Relaxed structures from a DFT study of C substituting for Si at the Σ5 (310)[001] symmetric tilt grain boundary in fluorite CoSi2

They can include metastable forms and reference structures, such as a clean host or a free molecule. Learned potentials proposed many of the starting structures, and made any amorphous part.

A periodic cell (CCo58Si115), relaxed in r2SCAN with the first 30 atoms held:
174
Lattice="10.6311 0 0 0 8.4046 0 0 0 24.8159" pbc="T T T"
Co 2.725 0.786 0.029
Si 3.656 7.072 0.006
Co 8.019 0.847 0.064
Si 0.061 6.964 0.959
Si 1.296 2.67 1.147
Si 9.299 2.707 1.142
Si 6.72 2.503 1.173
Si 3.938 2.69 1.153
Co 5.468 6.508 1.215
Co 7.831 4.404 1.833
Si 4.041 0.046 1.969
Si 6.635 0.032 1.978
Si 9.235 0.237 1.963
Si 1.421 0.259 1.953
Co 2.629 4.325 1.968
Co 8.079 4.057 22.852
Si 1.355 8.123 22.975
Si 9.35 8.109 22.986
Si 1.401 2.174 23.518
Si 9.254 2.189 23.509
Co 5.449 6.568 23.541
Si 6.733 2.352 23.583
Si 3.936 2.537 23.591
Co 0.077 6.292 23.7
Co 10.608 3.738 24.37
Si 6.377 4.64 24.621
Co 4.04 4.792 24.641
Si 8.87 5.306 24.746
Si 1.798 5.151 24.792
Si 7.248 7.15 24.793
Co 5.314 1.775 2.722
Co 10.605 1.851 2.809
Si 1.357 5.994 2.817
Si 9.256 6 2.776
Si 3.977 5.969 2.881
Si 6.673 6.005 3.008
Si 9.233 3.529 3.618
Co 2.652 7.717 3.636
Si 1.339 3.507 3.663
Si 3.983 3.472 3.671
Si 6.61 3.483 3.656
Co 8.002 7.724 3.672
Co 10.596 5.194 4.439
Si 1.306 0.981 4.506
Si 3.995 0.98 4.496
Si 6.623 0.975 4.507
Si 9.309 1 4.522
Co 5.302 5.146 4.57
Co 2.662 2.644 5.348
Co 7.943 2.665 5.325
Si 1.315 6.866 5.33
Si 3.972 6.862 5.35
Si 6.635 6.875 5.372
Si 9.301 6.872 5.354
Si 1.321 4.359 6.132
Si 9.278 4.357 6.147
Co 5.304 0.147 6.199
Co 10.618 0.133 6.205
Si 3.968 4.318 6.221
Si 6.639 4.333 6.237
Si 1.324 1.811 7.023
Si 9.27 1.825 7.036
Co 2.634 6.026 7.029
Co 7.972 6.05 7.034
Si 3.968 1.811 7.074
Si 6.637 1.826 7.07
Co 0.003 3.524 7.801
Co 5.304 3.505 7.939
Si 1.301 7.702 7.884
Si 3.98 7.692 7.88
Si 6.618 7.702 7.902
Si 9.289 7.734 7.904
Si 1.301 5.206 8.684
Si 3.929 5.158 8.705
Si 6.678 5.169 8.697
Si 9.333 5.223 8.66
Co 2.611 0.941 8.758
Co 7.951 0.984 8.79
Si 1.31 2.68 9.482
Si 3.916 2.667 9.535
Si 9.309 2.689 9.477
Co 5.287 6.798 9.619
Co 10.626 6.937 9.646
Si 6.617 2.728 9.689
Si 3.906 0.081 10.415
Si 6.583 0.095 10.371
Co 2.559 4.328 10.449
Co 8.118 4.389 10.362
Si 1.295 0.312 10.557
Si 9.289 0.316 10.564
Si 1.517 6.29 11.12
Si 9.065 6.316 11.106
Co 5.119 1.755 11.231
Si 6.631 5.878 11.191
Si 3.951 5.994 11.177
Co 10.628 2.14 11.292
Co 10.599 4.851 11.765
Co 6.56 3.595 12.248
Si 8.877 3.323 12.344
Si 4.136 3.698 12.25
C 4.035 0.706 12.393
Si 7.029 1.373 12.413
Si 1.587 3.377 12.399
Co 2.814 7.673 12.421
Co 7.857 7.667 12.449
Si 0.006 1.443 13.349
Si 1.295 5.726 13.513
Si 9.323 5.762 13.518
Co 5.115 1.755 13.556
Si 6.681 5.721 13.564
Si 3.924 5.869 13.585
Co 2.736 4.022 14.229
Co 8.015 4.083 14.346
Si 1.438 8.199 14.326
Si 9.201 8.192 14.335
Si 6.586 8.347 14.385
Si 3.983 8.362 14.353
Co 5.304 6.625 15.129
Si 1.366 2.42 15.184
Si 9.282 2.423 15.21
Si 6.615 2.45 15.222
Co 0.029 6.591 15.16
Si 3.968 2.428 15.351
Co 2.647 0.702 16.04
Co 7.964 0.714 16.022
Si 1.373 4.902 16.019
Si 3.996 4.924 16.049
Si 9.301 4.919 16.04
Si 6.651 4.933 16.06
Co 0.027 3.228 16.844
Co 5.32 3.268 16.94
Si 1.326 7.426 16.882
Si 4.007 7.44 16.904
Si 6.628 7.437 16.886
Si 9.318 7.439 16.869
Si 1.336 1.543 17.73
Si 3.995 1.547 17.747
Si 6.646 1.562 17.73
Si 9.304 1.555 17.713
Co 2.674 5.758 17.718
Co 7.973 5.776 17.724
Si 1.344 4.063 18.546
Si 9.298 4.058 18.527
Si 3.988 4.083 18.609
Si 6.655 4.098 18.597
Co 0.007 8.274 18.557
Co 5.327 8.272 18.595
Co 2.661 2.375 19.416
Co 7.976 2.393 19.419
Si 1.343 6.587 19.416
Si 9.309 6.594 19.408
Si 3.99 6.592 19.454
Si 6.665 6.6 19.454
Si 1.355 0.676 20.236
Si 9.305 0.707 20.211
Co 10.616 4.879 20.21
Si 4.011 0.722 20.292
Si 6.643 0.725 20.273
Co 5.317 4.903 20.319
Si 1.281 3.163 21.058
Si 3.928 3.249 21.101
Si 6.694 3.25 21.11
Si 9.331 3.179 21.081
Co 2.671 7.447 21.166
Co 8.033 7.473 21.152
Si 1.321 5.749 21.843
Si 6.732 5.715 21.892
Si 9.332 5.729 21.909
Co -0.001 1.368 21.955
Co 5.317 1.629 22.031
Si 3.962 5.667 22.047
Si 6.659 8.319 22.748
Co 2.458 4.042 22.772
Si 4.029 8.317 22.778

A periodic cell (CCo58Si115), relaxed in r2SCAN with the first 30 atoms held:
174
Lattice="10.6311 0 0 0 8.4046 0 0 0 24.8159" pbc="T T T"
Co 2.725 0.786 0.029
Si 3.656 7.072 0.006
Co 8.019 0.847 0.064
Si 0.061 6.964 0.959
Si 1.296 2.67 1.147
Si 9.299 2.707 1.142
Si 6.72 2.503 1.173
Si 3.938 2.69 1.153
Co 5.468 6.508 1.215
Co 7.831 4.404 1.833
Si 4.041 0.046 1.969
Si 6.635 0.032 1.978
Si 9.235 0.237 1.963
Si 1.421 0.259 1.953
Co 2.629 4.325 1.968
Co 8.079 4.057 22.852
Si 1.355 8.123 22.975
Si 9.35 8.109 22.986
Si 1.401 2.174 23.518
Si 9.254 2.189 23.509
Co 5.449 6.568 23.541
Si 6.733 2.352 23.583
Si 3.936 2.537 23.591
Co 0.077 6.292 23.7
Co 10.608 3.738 24.37
Si 6.377 4.64 24.621
Co 4.04 4.792 24.641
Si 8.87 5.306 24.746
Si 1.798 5.151 24.792
Si 7.248 7.15 24.793
Co 5.314 1.774 2.727
Co 10.605 1.853 2.806
Si 1.348 5.983 2.825
Si 9.259 5.993 2.791
Si 3.98 5.962 2.881
Si 6.67 6.001 3.011
Si 9.227 3.523 3.626
Co 2.656 7.713 3.635
Si 1.344 3.501 3.673
Si 3.974 3.463 3.683
Si 6.617 3.474 3.668
Co 7.993 7.723 3.677
Si 1.31 0.981 4.491
Si 4 0.975 4.507
Si 6.612 0.971 4.526
Si 9.297 1.005 4.508
Co 10.593 5.172 4.467
Co 5.303 5.138 4.575
Co 7.948 2.656 5.345
Si 1.317 6.848 5.309
Si 3.979 6.857 5.345
Si 9.29 6.859 5.349
Co 2.652 2.628 5.367
Si 6.628 6.871 5.382
Co 5.294 0.146 6.24
Co 10.614 0.142 6.158
Si 1.299 4.325 6.176
Si 3.977 4.291 6.225
Si 6.63 4.315 6.246
Si 9.294 4.33 6.196
Si 1.295 1.824 7.044
Co 2.654 5.992 7.011
Co 7.961 6.026 7.037
Si 3.912 1.777 7.108
Si 6.668 1.802 7.1
Si 9.285 1.834 7.061
Si 1.334 7.661 7.737
Si 9.259 7.727 7.815
Co 5.294 3.456 7.949
Co 10.63 3.514 7.93
Si 3.958 7.677 7.895
Si 6.63 7.696 7.922
Si 3.94 5.145 8.711
Si 6.67 5.149 8.705
Si 1.305 5.236 8.698
Si 9.361 5.284 8.678
Co 2.466 0.882 8.842
Co 8.018 0.959 8.84
Si 3.837 2.661 9.503
Co 0.046 7.153 9.534
Co 5.294 6.787 9.632
Si 1.234 2.646 9.689
Si 9.361 2.633 9.66
Si 6.693 2.745 9.671
Si 3.951 0.076 10.36
Si 6.599 0.078 10.394
Co 2.555 4.356 10.444
Co 8.159 4.414 10.36
Si 9.281 0.283 10.71
Si 1.282 0.276 10.796
Co 5.163 1.834 11.128
Si 1.344 6.189 11.102
Si 9.267 6.235 11.083
Si 6.687 5.896 11.184
Si 3.887 6.057 11.189
Co 10.571 1.993 11.661
Co 10.618 4.657 12.033
Co 6.572 3.631 12.226
Si 4.228 3.768 12.217
Si 1.756 3.178 12.348
Si 8.801 3.28 12.334
Si 3.375 1.254 12.402
Si 6.976 1.352 12.408
Co 7.945 7.652 12.45
Co 2.578 7.569 12.504
Si 9.311 5.838 13.548
Co 5.166 1.898 13.616
Si 6.713 5.729 13.557
Si 1.328 5.752 13.559
Si 3.895 5.911 13.59
C 10.628 1.405 13.744
Co 2.76 4.003 14.248
Co 8.054 4.077 14.344
Si 1.296 8.345 14.297
Si 9.324 8.339 14.268
Si 3.994 8.377 14.387
Si 6.6 8.37 14.363
Si 1.315 2.384 15.11
Si 9.379 2.381 15.09
Co 5.328 6.636 15.116
Co 0.02 6.646 15.165
Si 6.663 2.474 15.256
Si 3.956 2.428 15.4
Co 2.622 0.718 16.043
Co 8 0.743 15.98
Si 1.383 4.928 15.999
Si 4.011 4.943 16.048
Si 9.305 4.949 16.037
Si 6.672 4.95 16.052
Co 0.033 3.248 16.783
Co 5.336 3.29 16.947
Si 1.329 7.442 16.879
Si 4.008 7.46 16.887
Si 6.651 7.468 16.867
Si 9.315 7.47 16.859
Si 1.325 1.57 17.715
Si 6.667 1.569 17.713
Si 9.319 1.581 17.68
Co 2.68 5.776 17.71
Co 7.978 5.8 17.724
Si 3.996 1.559 17.752
Si 1.341 4.075 18.523
Si 9.312 4.07 18.5
Si 3.987 4.098 18.608
Si 6.67 4.118 18.597
Co 0.008 8.294 18.558
Co 5.334 8.287 18.58
Co 2.656 2.39 19.409
Co 7.987 2.405 19.403
Si 1.347 6.601 19.408
Si 3.995 6.605 19.448
Si 6.667 6.613 19.449
Si 9.314 6.609 19.404
Si 1.358 0.687 20.235
Si 9.306 0.72 20.206
Co 10.62 4.887 20.196
Si 4.014 0.732 20.284
Si 6.648 0.737 20.267
Co 5.321 4.91 20.316
Si 1.28 3.171 21.055
Si 9.333 3.186 21.075
Si 3.929 3.256 21.099
Si 6.7 3.254 21.104
Co 8.035 7.481 21.148
Co 2.674 7.454 21.162
Si 1.322 5.754 21.835
Si 6.737 5.723 21.89
Si 9.334 5.731 21.901
Co -0.001 1.372 21.954
Co 5.319 1.633 22.026
Si 3.962 5.672 22.044
Si 6.659 8.321 22.745
Co 2.458 4.046 22.769
Si 4.03 8.321 22.777

A periodic cell (CCo58Si115), relaxed in r2SCAN with the first 30 atoms held:
174
Lattice="10.6311 0 0 0 8.4046 0 0 0 24.8159" pbc="T T T"
Co 2.725 0.786 0.029
Si 3.656 7.072 0.006
Co 8.019 0.847 0.064
Si 0.061 6.964 0.959
Si 1.296 2.67 1.147
Si 9.299 2.707 1.142
Si 6.72 2.503 1.173
Si 3.938 2.69 1.153
Co 5.468 6.508 1.215
Co 7.831 4.404 1.833
Si 4.041 0.046 1.969
Si 6.635 0.032 1.978
Si 9.235 0.237 1.963
Si 1.421 0.259 1.953
Co 2.629 4.325 1.968
Co 8.079 4.057 22.852
Si 1.355 8.123 22.975
Si 9.35 8.109 22.986
Si 1.401 2.174 23.518
Si 9.254 2.189 23.509
Co 5.449 6.568 23.541
Si 6.733 2.352 23.583
Si 3.936 2.537 23.591
Co 0.077 6.292 23.7
Co 10.608 3.738 24.37
Si 6.377 4.64 24.621
Co 4.04 4.792 24.641
Si 8.87 5.306 24.746
Si 1.798 5.151 24.792
Si 7.248 7.15 24.793
Co 5.315 1.776 2.721
Co 10.606 1.852 2.809
Si 1.357 5.995 2.817
Si 9.259 6 2.78
Si 3.977 5.97 2.879
Si 6.676 6.007 3.008
Si 9.235 3.529 3.619
Co 2.654 7.718 3.636
Si 1.343 3.507 3.664
Si 3.985 3.473 3.67
Si 6.613 3.483 3.658
Co 8.001 7.726 3.672
Co 10.601 5.192 4.443
Si 1.311 0.985 4.505
Si 3.997 0.983 4.496
Si 6.623 0.976 4.506
Si 9.313 0.999 4.52
Co 5.302 5.149 4.568
Co 2.667 2.647 5.347
Co 7.946 2.662 5.328
Si 1.32 6.866 5.331
Si 3.976 6.865 5.348
Si 6.636 6.877 5.376
Si 9.303 6.874 5.35
Si 1.332 4.363 6.136
Si 9.284 4.355 6.148
Co 10.624 0.135 6.2
Co 5.303 0.152 6.201
Si 3.973 4.321 6.228
Si 6.641 4.334 6.228
Si 1.331 1.817 7.027
Si 9.277 1.821 7.026
Co 2.645 6.034 7.036
Co 7.975 6.041 7.027
Si 3.973 1.823 7.081
Si 6.64 1.823 7.075
Co 0.011 3.525 7.802
Co 5.321 3.513 7.938
Si 1.311 7.71 7.875
Si 3.989 7.699 7.881
Si 6.622 7.698 7.904
Si 9.278 7.733 7.881
Si 1.299 5.214 8.683
Si 3.939 5.163 8.714
Si 6.701 5.165 8.704
Si 9.333 5.221 8.664
Co 2.612 0.956 8.769
Co 7.953 0.968 8.79
Si 9.308 2.668 9.437
Si 1.302 2.693 9.516
Si 3.957 2.675 9.557
Co 5.32 6.806 9.624
Co 10.603 6.967 9.613
Si 6.65 2.727 9.682
Si 3.977 0.099 10.352
Co 8.144 4.341 10.378
Co 2.569 4.353 10.445
Si 6.646 0.106 10.464
Si 1.266 0.295 10.548
Si 9.26 0.286 10.577
Si 1.453 6.252 11.102
Si 9.116 6.254 11.129
Co 5.281 1.767 11.228
Si 6.63 5.822 11.182
Si 3.929 6.053 11.18
Co 10.531 2.121 11.291
Co 0.017 4.743 11.841
Si 4.222 3.737 12.218
Si 1.736 3.126 12.339
Co 6.538 3.691 12.264
C 6.475 0.738 12.407
Si 3.375 1.266 12.401
Si 8.85 3.338 12.388
Co 7.73 7.634 12.4
Co 2.64 7.565 12.484
Si 10.531 1.431 13.354
Si 1.304 5.719 13.518
Si 9.338 5.709 13.537
Co 5.307 1.704 13.563
Si 6.651 5.709 13.581
Si 3.91 5.891 13.597
Co 2.726 4.039 14.246
Si 9.156 8.149 14.315
Si 6.598 8.361 14.318
Co 7.988 4.078 14.357
Si 1.391 8.189 14.356
Si 3.988 8.344 14.397
Co 5.315 6.631 15.148
Si 1.369 2.411 15.18
Si 6.642 2.445 15.233
Si 9.268 2.422 15.21
Co 10.627 6.575 15.175
Si 3.996 2.403 15.315
Co 7.964 0.7 16.007
Si 1.366 4.897 16.016
Si 3.999 4.913 16.046
Co 2.635 0.698 16.056
Si 6.649 4.935 16.071
Si 9.283 4.903 16.056
Co 0.023 3.219 16.841
Co 5.323 3.26 16.939
Si 1.318 7.413 16.883
Si 4.004 7.438 16.909
Si 6.629 7.436 16.893
Si 9.304 7.431 16.877
Si 1.33 1.541 17.737
Si 3.993 1.546 17.744
Si 6.647 1.549 17.722
Si 9.301 1.544 17.708
Co 2.673 5.751 17.714
Co 7.967 5.769 17.744
Si 1.342 4.057 18.544
Si 9.297 4.051 18.529
Si 3.987 4.077 18.608
Si 6.65 4.09 18.601
Co 0.004 8.267 18.557
Co 5.322 8.272 18.6
Co 2.659 2.373 19.419
Co 7.976 2.383 19.414
Si 1.344 6.582 19.415
Si 9.306 6.592 19.416
Si 3.987 6.587 19.453
Si 6.659 6.599 19.459
Si 1.352 0.673 20.236
Si 9.307 0.702 20.214
Co 10.617 4.876 20.209
Si 4.007 0.721 20.292
Si 6.64 0.722 20.276
Co 5.314 4.898 20.32
Si 1.28 3.16 21.058
Si 3.926 3.248 21.103
Si 6.695 3.245 21.108
Si 9.328 3.176 21.079
Co 2.669 7.444 21.166
Co 8.029 7.472 21.156
Si 1.319 5.747 21.843
Si 6.731 5.713 21.892
Si 9.332 5.727 21.909
Co 10.63 1.369 21.955
Co 5.315 1.629 22.032
Si 3.961 5.665 22.048
Co 2.457 4.042 22.771
Si 4.028 8.316 22.777
Si 6.658 8.32 22.75

A periodic cell (CCo58Si115), relaxed in r2SCAN with the first 30 atoms held:
174
Lattice="10.6311 0 0 0 8.4046 0 0 0 24.8159" pbc="T T T"
Co 2.725 0.786 0.029
Si 3.656 7.072 0.006
Co 8.019 0.847 0.064
Si 0.061 6.964 0.959
Si 1.296 2.67 1.147
Si 9.299 2.707 1.142
Si 6.72 2.503 1.173
Si 3.938 2.69 1.153
Co 5.468 6.508 1.215
Co 7.831 4.404 1.833
Si 4.041 0.046 1.969
Si 6.635 0.032 1.978
Si 9.235 0.237 1.963
Si 1.421 0.259 1.953
Co 2.629 4.325 1.968
Co 8.079 4.057 22.852
Si 1.355 8.123 22.975
Si 9.35 8.109 22.986
Si 1.401 2.174 23.518
Si 9.254 2.189 23.509
Co 5.449 6.568 23.541
Si 6.733 2.352 23.583
Si 3.936 2.537 23.591
Co 0.077 6.292 23.7
Co 10.608 3.738 24.37
Si 6.377 4.64 24.621
Co 4.04 4.792 24.641
Si 8.87 5.306 24.746
Si 1.798 5.151 24.792
Si 7.248 7.15 24.793
Co 5.317 1.77 2.721
Co 10.605 1.845 2.805
Si 1.346 5.979 2.825
Si 9.269 5.985 2.783
Si 3.975 5.962 2.87
Si 6.678 5.999 2.999
Si 9.237 3.518 3.616
Co 2.647 7.698 3.637
Si 1.337 3.498 3.653
Si 3.981 3.46 3.66
Si 6.622 3.469 3.657
Co 8.01 7.71 3.669
Si 1.3 0.955 4.497
Si 3.996 0.96 4.484
Si 6.633 0.96 4.497
Si 9.32 0.978 4.516
Co 5.302 5.132 4.549
Co 10.599 5.164 4.459
Co 2.645 2.626 5.322
Co 7.97 2.643 5.322
Si 1.323 6.828 5.344
Si 3.959 6.826 5.35
Si 6.649 6.843 5.361
Si 9.305 6.843 5.354
Co 5.313 0.104 6.17
Co 10.619 0.098 6.193
Si 1.303 4.312 6.161
Si 3.951 4.3 6.178
Si 6.661 4.319 6.194
Si 9.307 4.314 6.185
Si 1.317 1.774 6.993
Si 3.974 1.767 6.998
Si 6.647 1.786 7.035
Si 9.286 1.789 7.044
Co 7.985 6.014 7.028
Co 2.63 5.967 7.061
Co 5.304 3.486 7.832
Si 3.995 7.642 7.845
Co 0.02 3.467 7.892
Si 1.283 7.637 7.889
Si 6.615 7.661 7.882
Si 9.309 7.681 7.916
Co 2.628 0.88 8.667
Si 3.946 5.105 8.726
Si 6.635 5.157 8.66
Si 9.308 5.158 8.686
Co 7.951 0.923 8.75
Si 1.339 5.121 8.751
Si 3.966 2.597 9.389
Si 1.381 2.57 9.487
Si 9.257 2.632 9.526
Si 6.638 2.674 9.56
Co 0.001 6.826 9.641
Co 5.274 6.791 9.616
Si 3.944 0.091 10.344
Co 7.989 4.356 10.321
Si 6.589 0.092 10.368
Si 1.302 0.113 10.477
Si 9.29 0.201 10.537
Co 2.681 4.143 10.567
Co 5.181 1.873 11.11
Si 9.187 6.086 11.148
Co 0.029 1.986 11.204
Si 1.325 5.925 11.204
Si 6.632 5.904 11.19
Si 3.882 6.033 11.161
C 1.863 2.622 11.6
Si 9.077 3.563 12.194
Si 3.229 1.405 12.258
Co 6.665 3.608 12.316
Si 4.389 3.844 12.328
Si 6.952 1.367 12.406
Co 0.919 3.945 12.424
Co 2.598 7.582 12.378
Co 7.913 7.685 12.436
Si 10.626 1.731 13.383
Co 5.062 1.92 13.56
Si 6.686 5.789 13.564
Si 1.41 5.862 13.617
Si 9.305 5.864 13.552
Si 3.925 5.984 13.58
Si 3.958 0.034 14.332
Co 2.77 4.13 14.297
Co 8.052 4.148 14.32
Si 1.389 8.338 14.299
Si 9.203 8.334 14.335
Si 6.563 0.009 14.374
Co 5.316 6.694 15.13
Si 1.384 2.533 15.206
Si 6.625 2.525 15.18
Co 0.006 6.707 15.151
Si 9.244 2.478 15.266
Si 3.939 2.485 15.38
Co 7.931 0.774 16.026
Si 1.356 4.983 16.045
Si 6.664 4.989 16.045
Si 9.307 4.988 16.041
Co 2.629 0.752 16.055
Si 4.008 4.991 16.059
Co 0.018 3.291 16.858
Co 5.335 3.323 16.928
Si 1.323 7.481 16.896
Si 4.002 7.498 16.895
Si 6.626 7.49 16.894
Si 9.289 7.501 16.874
Si 1.323 1.593 17.738
Si 3.998 1.593 17.749
Si 6.633 1.606 17.737
Si 9.296 1.6 17.717
Co 2.674 5.811 17.724
Co 7.969 5.818 17.727
Si 9.288 4.102 18.538
Si 1.351 4.107 18.554
Si 3.987 4.124 18.607
Si 6.656 4.137 18.6
Co 5.32 8.312 18.603
Co 10.625 8.313 18.561
Co 2.663 2.411 19.418
Co 7.969 2.427 19.423
Si 1.335 6.623 19.421
Si 9.31 6.622 19.411
Si 3.99 6.626 19.457
Si 6.658 6.633 19.456
Si 1.359 0.706 20.232
Si 9.293 0.737 20.215
Co 10.617 4.905 20.217
Si 4.003 0.749 20.297
Si 6.643 0.75 20.279
Co 5.315 4.931 20.322
Si 1.277 3.18 21.061
Si 9.332 3.197 21.083
Si 3.934 3.272 21.105
Si 6.685 3.27 21.114
Co 2.668 7.468 21.168
Co 8.033 7.49 21.153
Si 1.327 5.763 21.846
Si 6.74 5.73 21.894
Si 9.326 5.74 21.914
Co 10.63 1.374 21.955
Co 5.316 1.64 22.033
Si 3.952 5.682 22.049
Co 2.456 4.048 22.774
Si 4.029 8.327 22.783
Si 6.655 8.325 22.75

A periodic cell (CCo58Si115), relaxed in r2SCAN with the first 30 atoms held:
174
Lattice="10.6311 0 0 0 8.4046 0 0 0 24.8159" pbc="T T T"
Co 2.725 0.786 0.029
Si 3.656 7.072 0.006
Co 8.019 0.847 0.064
Si 0.061 6.964 0.959
Si 1.296 2.67 1.147
Si 9.299 2.707 1.142
Si 6.72 2.503 1.173
Si 3.938 2.69 1.153
Co 5.468 6.508 1.215
Co 7.831 4.404 1.833
Si 4.041 0.046 1.969
Si 6.635 0.032 1.978
Si 9.235 0.237 1.963
Si 1.421 0.259 1.953
Co 2.629 4.325 1.968
Co 8.079 4.057 22.852
Si 1.355 8.123 22.975
Si 9.35 8.109 22.986
Si 1.401 2.174 23.518
Si 9.254 2.189 23.509
Co 5.449 6.568 23.541
Si 6.733 2.352 23.583
Si 3.936 2.537 23.591
Co 0.077 6.292 23.7
Co 10.608 3.738 24.37
Si 6.377 4.64 24.621
Co 4.04 4.792 24.641
Si 8.87 5.306 24.746
Si 1.798 5.151 24.792
Si 7.248 7.15 24.793
Co 5.32 1.782 2.727
Co 10.62 1.857 2.811
Si 1.38 6.013 2.815
Si 9.273 6.006 2.78
Si 3.981 5.977 2.871
Si 6.712 6.035 2.995
Si 9.273 3.557 3.603
Co 2.672 7.738 3.635
Si 1.359 3.517 3.684
Si 3.996 3.487 3.677
Si 6.641 3.494 3.657
Co 8.041 7.748 3.687
Co 0 5.223 4.445
Si 1.355 1.022 4.494
Si 4.022 1.005 4.505
Si 6.663 1.008 4.502
Co 5.331 5.178 4.543
Si 9.38 1.002 4.56
Co 8.018 2.688 5.311
Si 1.351 6.895 5.325
Si 4.018 6.901 5.323
Co 2.687 2.671 5.395
Si 6.679 6.896 5.366
Si 9.385 6.937 5.371
Co 5.349 0.178 6.206
Si 1.36 4.419 6.158
Si 3.985 4.397 6.191
Si 6.731 4.388 6.169
Si 9.359 4.372 6.178
Co 0.134 0.199 6.267
Si 6.708 1.868 7.028
Si 9.344 1.872 7.035
Co 2.673 6.132 7.037
Co 8.05 6.078 7.027
Si 4.048 1.867 7.062
Si 1.455 1.85 7.159
Co 5.386 3.593 7.818
Co 0.086 3.547 7.863
Si 6.707 7.719 7.852
Si 4.058 7.755 7.875
Si 9.362 7.77 7.873
Si 1.457 7.832 8.012
Si 4.007 5.264 8.648
Co 8.012 1.001 8.747
Si 6.726 5.217 8.675
Si 1.344 5.278 8.698
Si 9.385 5.254 8.697
Co 2.971 0.978 9.105
Si 4.034 2.939 9.415
Si 9.354 2.716 9.495
Si 1.355 2.7 9.601
Si 6.666 2.757 9.588
Co 5.301 6.869 9.618
Co 0.031 7.047 9.614
C 4.454 0.076 9.876
Si 6.726 0.049 10.331
Co 2.703 4.402 10.352
Co 8.091 4.386 10.361
Si 9.309 0.29 10.552
Si 1.305 0.259 10.696
Co 5.039 1.569 10.835
Si 9.161 6.249 11.116
Si 6.607 5.876 11.165
Si 1.241 5.976 11.166
Si 3.857 6.122 11.207
Co 10.563 2.067 11.331
Si 3.5 0.589 11.966
Si 1.537 3.483 12.146
Co 6.41 3.515 12.111
Si 4.079 3.695 12.147
Co 10.218 4.617 12.143
Si 8.635 3.039 12.231
Si 6.728 1.274 12.374
Co 7.784 7.62 12.429
Co 2.431 7.294 12.637
Si 10.564 1.403 13.385
Co 4.826 1.813 13.404
Si 6.55 5.621 13.519
Si 1.138 5.58 13.606
Si 3.806 5.755 13.613
Si 9.108 5.836 13.604
Co 2.675 3.854 14.165
Co 7.924 3.986 14.274
Si 6.481 8.268 14.345
Si 1.283 8.093 14.438
Si 9.126 8.166 14.365
Si 3.843 8.266 14.361
Si 6.485 2.379 15.129
Co 5.229 6.543 15.115
Si 1.279 2.325 15.206
Si 9.18 2.356 15.213
Si 3.867 2.315 15.349
Co 10.516 6.507 15.264
Co 7.831 0.665 16.007
Si 1.294 4.812 16.022
Si 3.908 4.831 16.021
Si 9.177 4.814 16.047
Si 6.578 4.854 16.035
Co 2.565 0.613 16.1
Co 10.569 3.157 16.848
Co 5.251 3.187 16.895
Si 1.241 7.343 16.925
Si 3.947 7.366 16.901
Si 6.542 7.364 16.883
Si 9.195 7.406 16.911
Si 6.575 1.512 17.742
Si 9.209 1.492 17.707
Co 2.616 5.677 17.705
Co 7.883 5.703 17.727
Si 1.26 1.494 17.752
Si 3.934 1.482 17.76
Si 1.277 4 18.544
Si 9.236 4.012 18.537
Si 3.948 4.024 18.601
Si 6.575 4.025 18.581
Co 5.266 8.216 18.602
Co 10.559 8.231 18.57
Co 2.613 2.334 19.421
Co 7.921 2.348 19.426
Si 1.3 6.548 19.413
Si 3.934 6.529 19.442
Si 9.24 6.541 19.406
Si 6.616 6.557 19.462
Si 1.306 0.634 20.235
Si 9.266 0.682 20.236
Co 10.574 4.848 20.204
Si 3.976 0.696 20.3
Si 6.593 0.68 20.273
Co 5.276 4.858 20.314
Si 1.253 3.148 21.063
Si 9.296 3.149 21.076
Si 3.887 3.218 21.099
Si 6.671 3.228 21.116
Co 2.643 7.416 21.159
Co 7.996 7.443 21.158
Si 1.289 5.722 21.835
Si 6.697 5.682 21.887
Si 9.317 5.723 21.914
Co 10.619 1.36 21.958
Co 5.299 1.616 22.034
Si 3.952 5.65 22.051
Co 2.444 4.037 22.773
Si 4.014 8.298 22.771
Si 6.648 8.318 22.753
